Relaxed structures from a DFT study of a neutral Al atom on Si's site in clean Si(001)-2×1, calculated in a cell of four dimers

They can include metastable forms and reference structures, such as a clean host or a free molecule. Learned potentials proposed many of the starting structures, and made any amorphous part.

A slab (AlH16Si111, net moment 1 μB), relaxed in r2SCAN+rVV10 with the first 32 atoms held:
128
Lattice="10.8716 0 0 0 10.8716 0 0 0 32.5" pbc="T T F"
H 3.276 0.558 6
H 8.711 0.558 6
H 4.878 2.16 6
H 10.314 2.16 6
H 0.558 3.276 6
H 5.994 3.276 6
H 2.16 4.878 6
H 7.596 4.878 6
H 3.276 5.994 6
H 8.711 5.994 6
H 4.878 7.596 6
H 10.314 7.596 6
H 0.558 8.711 6
H 5.994 8.711 6
H 2.16 10.314 6
H 7.596 10.314 6
Si 4.077 1.359 6.968
Si 9.513 1.359 6.968
Si 1.359 4.077 6.968
Si 6.795 4.077 6.968
Si 4.077 6.795 6.968
Si 9.513 6.795 6.968
Si 1.359 9.513 6.968
Si 6.795 9.513 6.968
Si 0 0 8.327
Si 5.436 0 8.327
Si 2.718 2.718 8.327
Si 8.154 2.718 8.327
Si 0 5.436 8.327
Si 5.436 5.436 8.327
Si 2.718 8.154 8.327
Si 8.154 8.154 8.327
Si 1.359 1.358 9.68
Si 6.794 1.36 9.687
Si 4.077 4.077 9.687
Si 9.513 4.077 9.68
Si 1.358 6.795 9.687
Si 6.795 6.794 9.681
Si 4.077 9.513 9.68
Si 9.513 9.513 9.687
Si 2.718 0 11.036
Si 8.153 0 11.047
Si 0.001 2.718 11.033
Si 5.435 2.718 11.05
Si 2.718 5.436 11.047
Si 8.155 5.434 11.036
Si 0 8.154 11.05
Si 5.435 8.154 11.033
Si 4.071 1.353 12.401
Si 9.518 1.365 12.397
Si 1.354 4.071 12.398
Si 6.802 4.081 12.402
Si 4.082 6.801 12.398
Si 9.507 6.789 12.401
Si 1.364 9.519 12.402
Si 6.788 9.507 12.398
Si 0.008 0.013 13.758
Si 2.711 2.713 13.758
Si 8.162 2.719 13.76
Si 5.449 5.45 13.756
Si 10.862 5.423 13.757
Si 8.144 8.148 13.758
Si 2.725 8.159 13.759
Si 5.426 10.859 13.759
Si 6.797 1.346 15.095
Si 1.356 1.367 15.141
Si 4.087 4.079 15.086
Si 9.508 4.076 15.14
Si 1.36 6.788 15.091
Si 6.794 6.801 15.146
Si 4.076 9.509 15.143
Si 9.512 9.517 15.088
Si 5.447 2.72 16.433
Si 2.731 5.435 16.437
Si 10.864 8.148 16.429
Si 2.715 0.003 16.502
Si 10.866 2.723 16.515
Si 8.151 5.437 16.509
Si 5.435 8.157 16.523
Si 8.153 10.86 16.453
Si 9.472 1.342 17.838
Si 4.108 1.389 17.815
Si 1.387 4.115 17.826
Si 6.771 4.052 17.836
Si 4.056 6.763 17.846
Si 9.532 6.824 17.832
Si 1.322 9.486 17.812
Si 6.823 9.528 17.862
Si 5.482 0.067 19.192
Si 2.748 2.744 19.168
Si 8.138 2.718 19.209
Si 5.407 5.387 19.21
Si 0.049 5.495 19.181
Si 2.676 8.134 19.177
Si 8.163 8.136 19.228
Si 10.813 10.815 19.172
Si 1.383 1.305 20.396
Si 9.563 4.105 20.444
Si 4.09 9.517 20.412
Si 6.811 6.711 20.521
Si 4.047 4.068 20.643
Si 9.475 9.508 20.642
Si 6.794 1.406 20.665
Si 1.353 6.834 20.654
Si 0.032 2.673 21.676
Si 5.433 8.15 21.718
Si 2.735 10.854 21.754
Si 8.127 0.004 22.033
Si 2.72 5.472 22.028
Si 5.367 2.712 22.078
Al 8.258 5.372 22.055
Si 0.026 8.24 22.06
Si 9.618 1.43 23.196
Si 1.254 4.038 23.212
Si 6.619 9.497 23.246
Si 4.048 1.187 23.31
Si 4.169 6.883 23.273
Si 1.315 9.764 23.319
Si 6.524 4.172 23.535
Si 9.61 6.964 23.569
Si 1.978 1.989 24.035
Si 8.569 3.368 24.026
Si 3.367 8.938 24.025
Si 7.474 7.487 24.078
Si 10.275 4.916 24.362
Si 0.326 0.515 24.756
Si 5.781 5.999 24.803
Si 5.006 10.426 24.755

A slab (AlH16Si111, net moment 1 μB), relaxed in r2SCAN+rVV10 with the first 32 atoms held:
128
Lattice="10.8716 0 0 0 10.8716 0 0 0 32.5" pbc="T T F"
H 3.276 0.558 6
H 8.711 0.558 6
H 4.878 2.16 6
H 10.314 2.16 6
H 0.558 3.276 6
H 5.994 3.276 6
H 2.16 4.878 6
H 7.596 4.878 6
H 3.276 5.994 6
H 8.711 5.994 6
H 4.878 7.596 6
H 10.314 7.596 6
H 0.558 8.711 6
H 5.994 8.711 6
H 2.16 10.314 6
H 7.596 10.314 6
Si 4.077 1.359 6.968
Si 9.513 1.359 6.968
Si 1.359 4.077 6.968
Si 6.795 4.077 6.968
Si 4.077 6.795 6.968
Si 9.513 6.795 6.968
Si 1.359 9.513 6.968
Si 6.795 9.513 6.968
Si 0 0 8.327
Si 5.436 0 8.327
Si 2.718 2.718 8.327
Si 8.154 2.718 8.327
Si 0 5.436 8.327
Si 5.436 5.436 8.327
Si 2.718 8.154 8.327
Si 8.154 8.154 8.327
Si 1.359 1.359 9.681
Si 6.794 1.359 9.687
Si 4.077 4.077 9.683
Si 9.512 4.077 9.682
Si 1.359 6.794 9.687
Si 6.795 6.795 9.681
Si 4.076 9.513 9.682
Si 9.513 9.513 9.686
Si 2.717 0 11.038
Si 8.154 -0.001 11.047
Si 0 2.717 11.037
Si 5.434 2.721 11.044
Si 2.721 5.434 11.044
Si 8.153 5.436 11.038
Si 0 8.154 11.047
Si 5.436 8.154 11.037
Si 4.071 1.359 12.398
Si 9.517 1.362 12.4
Si 1.359 4.071 12.397
Si 6.795 4.083 12.399
Si 4.084 6.795 12.398
Si 9.509 6.79 12.401
Si 1.362 9.516 12.402
Si 6.791 9.509 12.401
Si 0.002 0.004 13.763
Si 5.431 0.002 13.754
Si 2.709 2.709 13.763
Si 8.158 2.727 13.754
Si 0.002 5.431 13.754
Si 5.441 5.442 13.765
Si 8.144 8.144 13.761
Si 2.729 8.157 13.754
Si 1.356 1.353 15.142
Si 6.795 1.366 15.099
Si 4.073 4.076 15.103
Si 9.518 4.078 15.122
Si 1.366 6.795 15.098
Si 6.795 6.793 15.146
Si 4.082 9.515 15.121
Si 9.505 9.508 15.103
Si 0.002 8.152 16.448
Si 8.145 0.001 16.453
Si 5.436 2.721 16.454
Si 10.86 2.718 16.497
Si 2.717 5.437 16.458
Si 8.171 5.431 16.498
Si 5.434 8.169 16.5
Si 2.722 10.856 16.496
Si 9.49 1.33 17.839
Si 4.087 1.37 17.821
Si 1.374 4.078 17.828
Si 6.788 4.067 17.826
Si 4.073 6.784 17.828
Si 9.543 6.815 17.842
Si 1.337 9.486 17.839
Si 6.815 9.536 17.853
Si 5.444 0.033 19.207
Si 2.755 2.744 19.167
Si 8.101 2.662 19.193
Si 0.032 5.448 19.199
Si 5.446 5.443 19.167
Si 2.666 8.1 19.199
Si 8.222 8.213 19.209
Si 10.842 10.836 19.207
Si 1.363 1.381 20.425
Si 9.476 4.07 20.447
Si 6.817 6.832 20.434
Si 4.041 9.502 20.461
Si 6.791 1.329 20.67
Al 4.112 4.092 20.681
Si 1.341 6.775 20.668
Si 9.541 9.524 20.68
Si 2.683 0.029 21.807
Si 10.869 2.722 21.769
Si 8.133 5.439 21.791
Si 5.424 8.16 21.784
Si 5.522 2.705 22.109
Si 2.719 5.497 22.1
Si -0.001 8.127 22.064
Si 8.148 10.853 22.059
Si 4.081 1.292 23.305
Si 9.499 1.499 23.296
Si 1.32 4.039 23.292
Si 9.369 6.776 23.33
Si 4.104 6.936 23.346
Si 6.813 9.342 23.331
Si 1.542 9.421 23.335
Si 6.996 4.037 23.373
Si 0.596 0.528 24.043
Si 10.132 4.719 24.113
Si 6.171 6.104 24.062
Si 4.761 10.094 24.114
Si 2.2 2.164 24.378
Si 8.618 3.112 24.832
Si 7.726 7.694 24.779
Si 3.182 8.544 24.825

A slab (AlH16Si111, net moment 1 μB), relaxed in r2SCAN+rVV10 with the first 32 atoms held:
128
Lattice="10.8716 0 0 0 10.8716 0 0 0 32.5" pbc="T T F"
H 3.276 0.558 6
H 8.711 0.558 6
H 4.878 2.16 6
H 10.314 2.16 6
H 0.558 3.276 6
H 5.994 3.276 6
H 2.16 4.878 6
H 7.596 4.878 6
H 3.276 5.994 6
H 8.711 5.994 6
H 4.878 7.596 6
H 10.314 7.596 6
H 0.558 8.711 6
H 5.994 8.711 6
H 2.16 10.314 6
H 7.596 10.314 6
Si 4.077 1.359 6.968
Si 9.513 1.359 6.968
Si 1.359 4.077 6.968
Si 6.795 4.077 6.968
Si 4.077 6.795 6.968
Si 9.513 6.795 6.968
Si 1.359 9.513 6.968
Si 6.795 9.513 6.968
Si 0 0 8.327
Si 5.436 0 8.327
Si 2.718 2.718 8.327
Si 8.154 2.718 8.327
Si 0 5.436 8.327
Si 5.436 5.436 8.327
Si 2.718 8.154 8.327
Si 8.154 8.154 8.327
Si 1.358 1.359 9.681
Si 6.795 1.359 9.687
Si 4.077 4.077 9.683
Si 9.513 4.077 9.682
Si 1.359 6.795 9.687
Si 6.795 6.795 9.681
Si 4.077 9.513 9.682
Si 9.513 9.512 9.686
Si 2.717 0.001 11.038
Si 8.154 -0.001 11.047
Si -0.001 2.718 11.038
Si 5.433 2.72 11.044
Si 2.721 5.433 11.044
Si 8.154 5.436 11.038
Si 0 8.155 11.047
Si 5.436 8.154 11.037
Si 4.071 1.359 12.399
Si 9.516 1.362 12.401
Si 1.36 4.071 12.398
Si 6.795 4.083 12.398
Si 4.083 6.795 12.398
Si 9.509 6.791 12.401
Si 1.363 9.517 12.401
Si 6.792 9.508 12.4
Si 0.01 0.01 13.762
Si 2.713 2.714 13.765
Si 8.15 2.721 13.754
Si 5.446 5.447 13.764
Si 10.87 5.427 13.753
Si 8.149 8.149 13.762
Si 2.723 8.152 13.754
Si 5.426 10.867 13.753
Si 1.361 1.36 15.146
Si 6.785 1.356 15.101
Si 4.08 4.083 15.102
Si 9.511 4.072 15.117
Si 1.36 6.79 15.101
Si 6.801 6.799 15.146
Si 4.076 9.508 15.121
Si 9.516 9.517 15.1
Si 8.152 0.001 16.451
Si 5.431 2.72 16.455
Si 10.855 2.722 16.497
Si 2.72 5.439 16.457
Si 8.173 5.428 16.495
Si 0.001 8.154 16.45
Si 5.434 8.169 16.501
Si 2.724 10.856 16.498
Si 9.486 1.336 17.842
Si 4.086 1.368 17.828
Si 1.369 4.086 17.822
Si 6.789 4.062 17.821
Si 4.074 6.783 17.832
Si 9.542 6.812 17.841
Si 1.341 9.486 17.843
Si 6.82 9.537 17.847
Si 5.492 0.066 19.201
Si 2.702 2.713 19.163
Si 8.123 2.694 19.203
Si 5.417 5.398 19.161
Si 0.065 5.488 19.201
Si 2.704 8.13 19.204
Si 8.186 8.172 19.205
Si 10.811 10.812 19.203
Si 1.326 1.335 20.438
Si 9.524 4.104 20.442
Si 6.77 6.784 20.436
Si 4.093 9.552 20.446
Si 6.825 1.37 20.69
Al 4.065 4.039 20.664
Si 1.382 6.816 20.68
Si 9.498 9.487 20.658
Si 2.722 0.026 21.794
Si 10.852 2.736 21.786
Si 8.133 5.416 21.787
Si 5.423 8.157 21.775
Si 5.449 2.66 22.121
Si 2.725 5.484 22.096
Si 0.023 8.18 22.051
Si 8.159 10.838 22.056
Si 9.667 1.312 23.309
Si 1.333 4.029 23.294
Si 6.761 4.188 23.338
Si 9.508 6.702 23.288
Si 4.212 6.817 23.34
Si 6.648 9.494 23.319
Si 1.386 9.658 23.328
Si 4.142 1.157 23.379
Si 2.074 1.947 24.063
Si 8.736 3.278 24.096
Si 7.437 7.435 24.053
Si 3.44 8.864 24.105
Si 10.37 4.868 24.46
Si 0.452 0.428 24.771
Si 5.871 5.872 24.765
Si 5.036 10.394 24.836

A slab (AlH16Si111, net moment 2 μB), relaxed in r2SCAN+rVV10 with the first 32 atoms held:
128
Lattice="10.8716 0 0 0 10.8716 0 0 0 32.5" pbc="T T F"
H 3.276 0.558 6
H 8.711 0.558 6
H 4.878 2.16 6
H 10.314 2.16 6
H 0.558 3.276 6
H 5.994 3.276 6
H 2.16 4.878 6
H 7.596 4.878 6
H 3.276 5.994 6
H 8.711 5.994 6
H 4.878 7.596 6
H 10.314 7.596 6
H 0.558 8.711 6
H 5.994 8.711 6
H 2.16 10.314 6
H 7.596 10.314 6
Si 4.077 1.359 6.968
Si 9.513 1.359 6.968
Si 1.359 4.077 6.968
Si 6.795 4.077 6.968
Si 4.077 6.795 6.968
Si 9.513 6.795 6.968
Si 1.359 9.513 6.968
Si 6.795 9.513 6.968
Si 0 0 8.327
Si 5.436 0 8.327
Si 2.718 2.718 8.327
Si 8.154 2.718 8.327
Si 0 5.436 8.327
Si 5.436 5.436 8.327
Si 2.718 8.154 8.327
Si 8.154 8.154 8.327
Si 1.359 1.359 9.68
Si 6.795 1.359 9.687
Si 4.077 4.077 9.687
Si 9.512 4.077 9.68
Si 1.359 6.795 9.687
Si 6.795 6.795 9.68
Si 4.077 9.512 9.68
Si 9.513 9.513 9.687
Si 2.717 0 11.035
Si 8.154 0 11.048
Si 0 2.717 11.034
Si 5.435 2.718 11.048
Si 2.718 5.435 11.048
Si 8.154 5.436 11.035
Si 0 8.154 11.048
Si 5.436 8.154 11.035
Si 4.071 1.353 12.399
Si 9.518 1.365 12.4
Si 1.353 4.071 12.399
Si 6.799 4.083 12.399
Si 4.083 6.799 12.399
Si 9.507 6.791 12.4
Si 1.365 9.518 12.4
Si 6.791 9.507 12.4
Si 0.006 0.006 13.757
Si 2.708 2.709 13.758
Si 8.163 2.731 13.757
Si 5.442 5.442 13.761
Si 10.865 5.43 13.757
Si 8.143 8.143 13.761
Si 2.73 8.162 13.757
Si 5.43 10.865 13.757
Si 1.356 1.357 15.138
Si 6.794 1.365 15.089
Si 4.074 4.074 15.095
Si 9.508 4.087 15.14
Si 1.365 6.794 15.09
Si 6.792 6.792 15.146
Si 4.086 9.508 15.141
Si 9.511 9.51 15.094
Si 8.145 -0.001 16.436
Si 5.441 2.723 16.444
Si 2.724 5.441 16.445
Si 10.87 8.144 16.436
Si 10.867 2.723 16.499
Si 8.149 5.439 16.521
Si 5.438 8.15 16.521
Si 2.723 10.867 16.499
Si 9.477 1.342 17.817
Si 4.105 1.379 17.824
Si 1.378 4.105 17.824
Si 9.526 6.834 17.843
Si 1.341 9.477 17.817
Si 6.834 9.527 17.842
Si 6.754 4.067 17.851
Si 4.068 6.755 17.852
Si 10.851 10.851 19.147
Si 5.466 0.019 19.183
Si 8.097 2.673 19.187
Si 2.752 2.752 19.17
Si 5.416 5.415 19.244
Si 0.018 5.466 19.184
Si 2.674 8.099 19.188
Si 8.215 8.217 19.224
Si 1.358 1.355 20.395
Si 9.526 4.034 20.433
Si 4.041 9.523 20.435
Si 6.777 1.34 20.648
Si 4.073 4.074 20.612
Si 1.338 6.78 20.648
Al 6.836 6.823 20.645
Si 9.553 9.556 20.61
Si 2.695 0.027 21.722
Si 0.029 2.689 21.72
Si 5.403 2.706 22.013
Si 8.318 5.293 21.962
Si 2.703 5.404 22.012
Si 10.859 8.173 22.021
Si 5.307 8.307 21.955
Si 8.171 10.863 22.022
Si 3.91 1.349 23.241
Si 1.341 3.915 23.237
Si 1.449 9.562 23.247
Si 9.552 1.46 23.25
Si 6.83 4.051 23.34
Si 4.051 6.832 23.336
Si 9.39 6.906 23.393
Si 6.9 9.395 23.391
Si 6.176 6.178 23.925
Si 0.739 0.749 24.004
Si 10.242 4.882 23.984
Si 4.881 10.256 23.991
Si 8.666 3.225 24.527
Si 3.223 8.675 24.509
Si 2.299 2.307 24.753
Si 7.7 7.705 24.84

A slab (AlH16Si111, net moment 2 μB), relaxed in r2SCAN+rVV10 with the first 32 atoms held:
128
Lattice="10.8716 0 0 0 10.8716 0 0 0 32.5" pbc="T T F"
H 3.276 0.558 6
H 8.711 0.558 6
H 4.878 2.16 6
H 10.314 2.16 6
H 0.558 3.276 6
H 5.994 3.276 6
H 2.16 4.878 6
H 7.596 4.878 6
H 3.276 5.994 6
H 8.711 5.994 6
H 4.878 7.596 6
H 10.314 7.596 6
H 0.558 8.711 6
H 5.994 8.711 6
H 2.16 10.314 6
H 7.596 10.314 6
Si 4.077 1.359 6.968
Si 9.513 1.359 6.968
Si 1.359 4.077 6.968
Si 6.795 4.077 6.968
Si 4.077 6.795 6.968
Si 9.513 6.795 6.968
Si 1.359 9.513 6.968
Si 6.795 9.513 6.968
Si 0 0 8.327
Si 5.436 0 8.327
Si 2.718 2.718 8.327
Si 8.154 2.718 8.327
Si 0 5.436 8.327
Si 5.436 5.436 8.327
Si 2.718 8.154 8.327
Si 8.154 8.154 8.327
Si 1.359 1.359 9.68
Si 6.795 1.359 9.687
Si 4.076 4.077 9.687
Si 9.512 4.077 9.68
Si 1.359 6.795 9.687
Si 6.794 6.794 9.68
Si 4.077 9.513 9.68
Si 9.513 9.513 9.687
Si 2.718 0.001 11.034
Si 8.154 0 11.048
Si 0 2.718 11.035
Si 5.435 2.718 11.048
Si 2.718 5.435 11.048
Si 8.153 5.436 11.035
Si 0 8.154 11.048
Si 5.436 8.153 11.035
Si 4.072 1.353 12.4
Si 9.519 1.365 12.399
Si 1.353 4.072 12.4
Si 6.799 4.083 12.4
Si 4.082 6.799 12.4
Si 9.506 6.791 12.399
Si 1.365 9.519 12.399
Si 6.791 9.506 12.399
Si 0.009 0.009 13.758
Si 2.712 2.712 13.757
Si 8.16 2.725 13.757
Si 5.446 5.447 13.761
Si 10.859 5.427 13.757
Si 8.147 8.147 13.761
Si 2.725 8.16 13.757
Si 5.427 10.859 13.756
Si 1.361 1.361 15.138
Si 6.795 1.353 15.089
Si 4.079 4.079 15.094
Si 9.503 4.082 15.14
Si 1.354 6.795 15.09
Si 6.797 6.798 15.146
Si 4.081 9.503 15.14
Si 9.515 9.515 15.095
Si 5.445 2.718 16.435
Si 2.719 5.446 16.436
Si 10.866 8.149 16.445
Si 8.148 10.866 16.445
Si 10.867 2.723 16.499
Si 8.151 5.44 16.521
Si 5.44 8.151 16.521
Si 2.723 10.867 16.499
Si 9.484 1.339 17.824
Si 4.112 1.376 17.817
Si 1.376 4.112 17.817
Si 6.755 4.062 17.84
Si 4.063 6.756 17.843
Si 1.34 9.484 17.825
Si 9.522 6.835 17.851
Si 6.835 9.522 17.852
Si 2.738 2.738 19.147
Si 5.492 0.045 19.188
Si 8.123 2.699 19.183
Si 5.374 5.372 19.222
Si 0.044 5.492 19.188
Si 2.701 8.125 19.185
Si 8.174 8.174 19.244
Si 10.837 10.837 19.169
Si 1.361 1.36 20.394
Si 9.55 4.066 20.434
Si 4.066 9.554 20.437
Si 6.811 1.38 20.649
Si 4.035 4.035 20.61
Si 1.38 6.812 20.648
Al 6.755 6.761 20.643
Si 9.515 9.517 20.612
Si 2.691 0.028 21.722
Si 0.024 2.69 21.719
Si 8.184 0.013 22.013
Si 5.416 2.728 22.023
Si 8.285 5.278 21.956
Si 2.73 5.419 22.022
Si 0.014 8.188 22.012
Si 5.279 8.292 21.961
Si 9.676 1.373 23.238
Si 1.263 4.031 23.245
Si 1.375 9.677 23.239
Si 4.035 1.26 23.252
Si 9.535 6.761 23.335
Si 6.756 9.542 23.343
Si 6.684 4.199 23.393
Si 4.198 6.689 23.393
Si 7.413 7.418 23.933
Si 1.975 1.973 24.002
Si 8.704 3.34 23.987
Si 3.344 8.711 23.988
Si 10.363 4.919 24.51
Si 4.921 10.368 24.531
Si 0.415 0.416 24.752
Si 5.886 5.889 24.842

A slab (AlH16Si111, net moment 0.9 μB), relaxed in r2SCAN+rVV10 with the first 32 atoms held:
128
Lattice="10.8716 0 0 0 10.8716 0 0 0 32.5" pbc="T T F"
H 3.276 0.558 6
H 8.711 0.558 6
H 4.878 2.16 6
H 10.314 2.16 6
H 0.558 3.276 6
H 5.994 3.276 6
H 2.16 4.878 6
H 7.596 4.878 6
H 3.276 5.994 6
H 8.711 5.994 6
H 4.878 7.596 6
H 10.314 7.596 6
H 0.558 8.711 6
H 5.994 8.711 6
H 2.16 10.314 6
H 7.596 10.314 6
Si 4.077 1.359 6.968
Si 9.513 1.359 6.968
Si 1.359 4.077 6.968
Si 6.795 4.077 6.968
Si 4.077 6.795 6.968
Si 9.513 6.795 6.968
Si 1.359 9.513 6.968
Si 6.795 9.513 6.968
Si 0 0 8.327
Si 5.436 0 8.327
Si 2.718 2.718 8.327
Si 8.154 2.718 8.327
Si 0 5.436 8.327
Si 5.436 5.436 8.327
Si 2.718 8.154 8.327
Si 8.154 8.154 8.327
Si 1.358 1.359 9.681
Si 6.794 1.362 9.686
Si 4.08 4.076 9.686
Si 9.509 4.078 9.679
Si 1.36 6.795 9.687
Si 6.796 6.792 9.679
Si 4.076 9.512 9.681
Si 9.513 9.514 9.688
Si 2.717 -0.001 11.04
Si 8.154 0.007 11.047
Si 10.865 2.718 11.033
Si 2.724 5.437 11.047
Si 8.153 5.436 11.042
Si 5.436 8.148 11.033
Si 5.436 2.718 11.055
Si 0.001 8.154 11.053
Si 4.069 1.352 12.405
Si 9.514 1.369 12.406
Si 1.353 4.072 12.383
Si 6.799 4.083 12.408
Si 4.086 6.797 12.406
Si 9.509 6.79 12.405
Si 1.364 9.518 12.408
Si 6.789 9.508 12.383
Si 0.003 0.009 13.769
Si 2.693 2.712 13.753
Si 8.162 2.732 13.776
Si 0.008 5.426 13.754
Si 5.443 5.44 13.777
Si 2.731 8.162 13.77
Si 8.139 8.156 13.752
Si 5.433 10.852 13.754
Si 6.78 1.353 15.088
Si 4.061 4.059 15.088
Si 9.525 4.097 15.139
Si 1.364 6.795 15.102
Si 6.809 6.803 15.138
Si 9.505 9.512 15.1
Si 1.354 1.359 15.151
Si 4.082 9.513 15.153
Si 5.407 2.693 16.426
Si 8.146 0.006 16.451
Si 10.863 2.719 16.524
Si 2.722 5.431 16.456
Si 8.189 5.472 16.501
Si 5.44 8.145 16.526
Si 0.011 8.167 16.455
Si 2.713 10.868 16.529
Si 4.095 1.38 17.834
Si 1.382 4.099 17.847
Si 9.552 6.838 17.832
Si 1.335 9.49 17.847
Si 6.82 9.538 17.845
Si 9.489 1.323 17.852
Al 6.775 4.058 17.859
Si 4.047 6.769 17.857
Si 5.456 0.026 19.204
Si 2.773 2.772 19.208
Si 0.012 5.453 19.205
Si 2.657 8.101 19.207
Si 8.209 8.209 19.207
Si 10.847 10.841 19.212
Si 8.132 2.608 19.265
Si 5.373 5.452 19.276
Si 1.363 1.388 20.453
Si 9.488 4.056 20.47
Si 6.799 6.85 20.475
Si 4.059 9.492 20.45
Si 6.786 1.306 20.693
Si 4.073 4.102 20.697
Si 1.332 6.766 20.669
Si 9.526 9.528 20.688
Si 10.869 2.714 21.818
Si 8.14 5.446 21.787
Si 5.431 8.189 21.827
Si 2.687 10.864 21.774
Si 5.451 2.72 22.063
Si 2.711 5.444 22.093
Si 10.862 8.13 22.079
Si 8.135 10.843 22.114
Si 4.005 1.288 23.274
Si 9.476 1.509 23.333
Si 1.33 3.986 23.34
Si 6.934 4.08 23.326
Si 9.351 6.786 23.342
Si 4.078 6.94 23.34
Si 1.516 9.47 23.312
Si 6.831 9.335 23.407
Si 0.593 0.581 24.076
Si 10.126 4.728 24.085
Si 6.133 6.131 24.074
Si 4.761 10.096 24.079
Si 2.208 2.157 24.504
Si 8.564 3.155 24.789
Si 7.723 7.67 24.842
Si 3.145 8.568 24.799

A slab (AlH16Si111), relaxed in r2SCAN+rVV10 with the first 32 atoms held:
128
Lattice="10.8716 0 0 0 10.8716 0 0 0 32.5" pbc="T T F"
H 3.276 0.558 6
H 8.711 0.558 6
H 4.878 2.16 6
H 10.314 2.16 6
H 0.558 3.276 6
H 5.994 3.276 6
H 2.16 4.878 6
H 7.596 4.878 6
H 3.276 5.994 6
H 8.711 5.994 6
H 4.878 7.596 6
H 10.314 7.596 6
H 0.558 8.711 6
H 5.994 8.711 6
H 2.16 10.314 6
H 7.596 10.314 6
Si 4.077 1.359 6.968
Si 9.513 1.359 6.968
Si 1.359 4.077 6.968
Si 6.795 4.077 6.968
Si 4.077 6.795 6.968
Si 9.513 6.795 6.968
Si 1.359 9.513 6.968
Si 6.795 9.513 6.968
Si 0 0 8.327
Si 5.436 0 8.327
Si 2.718 2.718 8.327
Si 8.154 2.718 8.327
Si 0 5.436 8.327
Si 5.436 5.436 8.327
Si 2.718 8.154 8.327
Si 8.154 8.154 8.327
Si 6.796 1.348 9.681
Si 1.359 1.359 9.684
Si 4.076 4.076 9.69
Si 9.524 4.076 9.673
Si 1.348 6.796 9.681
Si 6.795 6.795 9.682
Si 4.076 9.524 9.673
Si 9.512 9.512 9.692
Si 5.443 2.706 11.049
Si 2.706 5.443 11.049
Si 8.166 5.428 11.034
Si 5.428 8.166 11.034
Si 2.72 0.001 11.052
Si 0.001 2.72 11.052
Si 10.87 8.151 11.066
Si 8.151 10.87 11.066
Si 4.071 1.359 12.416
Si 9.522 1.361 12.414
Si 1.359 4.071 12.416
Si 6.831 4.052 12.359
Si 4.052 6.831 12.359
Si 9.5 6.789 12.417
Si 1.361 9.522 12.414
Si 6.789 9.5 12.417
Si 0.012 0.012 13.792
Si 2.7 2.7 13.796
Si 8.159 2.725 13.781
Si 10.86 5.424 13.778
Al 5.452 5.452 13.803
Si 2.725 8.159 13.781
Si 8.157 8.157 13.797
Si 5.425 10.86 13.778
Si 6.784 1.361 15.113
Si 4.045 4.045 15.142
Si 1.361 6.784 15.112
Si 9.522 9.522 15.112
Si 1.356 1.355 15.166
Si 9.505 4.081 15.166
Si 6.836 6.836 15.208
Si 4.081 9.505 15.166
Si 8.15 0.002 16.469
Si 5.418 2.705 16.485
Si 10.87 2.723 16.545
Si 2.705 5.419 16.485
Si 0.003 8.149 16.469
Si 2.723 10.87 16.545
Si 8.17 5.452 16.565
Si 5.452 8.17 16.565
Si 9.482 1.334 17.861
Si 4.109 1.372 17.885
Si 1.372 4.11 17.884
Si 6.766 4.051 17.856
Si 4.05 6.767 17.856
Si 9.558 6.819 17.885
Si 1.335 9.482 17.862
Si 6.82 9.558 17.885
Si 2.738 2.739 19.233
Si 8.128 2.699 19.23
Si 5.376 5.377 19.224
Si 2.698 8.127 19.232
Si 8.18 8.179 19.234
Si 10.813 10.812 19.224
Si 5.497 0.061 19.257
Si 0.061 5.497 19.258
Si 1.333 1.334 20.467
Si 9.528 4.099 20.476
Si 6.771 6.771 20.463
Si 4.1 9.529 20.475
Si 6.821 1.388 20.715
Si 4.054 4.058 20.702
Si 1.388 6.82 20.718
Si 9.495 9.491 20.706
Si 2.716 -0.001 21.805
Si 10.869 2.716 21.806
Si 8.145 5.435 21.808
Si 5.436 8.146 21.808
Si 8.16 0 22.114
Si 5.436 2.726 22.111
Si 2.723 5.437 22.117
Si 0.002 8.157 22.119
Si 4.077 1.209 23.344
Si 1.203 4.077 23.348
Si 6.646 9.506 23.347
Si 9.672 1.358 23.355
Si 6.791 4.235 23.356
Si 9.505 6.641 23.35
Si 4.234 6.796 23.359
Si 1.365 9.67 23.356
Si 2.021 2.022 24.085
Si 8.848 3.414 24.086
Si 7.441 7.441 24.088
Si 3.432 8.864 24.082
Si 0.456 0.452 24.812
Si 10.417 4.984 24.801
Si 5.873 5.874 24.823
Si 5.001 10.435 24.799
